Relaxed structures from a DFT study of a free-standing 0.18 nm thick (010) film of Ni2Si (Pnma); 1 atomic layer

They can include metastable forms, forms that only their symmetry keeps from distorting, and reference structures, such as a clean host or a free molecule. Many lattices were held, and may come from another functional.

A film (4 Ni and 2 Si atoms), relaxed in PBEsol:
6
Lattice="4.9354 0 0 0 7.0085 0 0 0 15" pbc="T T F"
Ni 0.128 1.753 7.5
Ni 2.596 1.751 7.5
Si 1.359 3.786 7.5
Ni 3.828 4.439 7.5
Ni 1.36 6.073 7.5
Si 3.826 6.726 7.5

A film (4 Ni and 2 Si atoms), relaxed in r2SCAN:
6
Lattice="4.9354 0 0 0 7.0085 0 0 0 15" pbc="T T F"
Ni 0.128 1.753 7.5
Ni 2.595 1.751 7.5
Si 1.359 3.784 7.5
Ni 3.828 4.448 7.5
Ni 1.36 6.065 7.5
Si 3.827 6.728 7.5

A film (4 Ni and 2 Si atoms, net moment 1.2 μB), relaxed in r2SCAN:
6
Lattice="4.9354 0 0 0 7.0085 0 0 0 15" pbc="T T F"
Ni 0.128 1.751 7.5
Ni 2.595 1.753 7.5
Si 1.359 3.815 7.5
Ni 3.828 4.446 7.5
Ni 1.36 6.067 7.5
Si 3.827 6.697 7.5
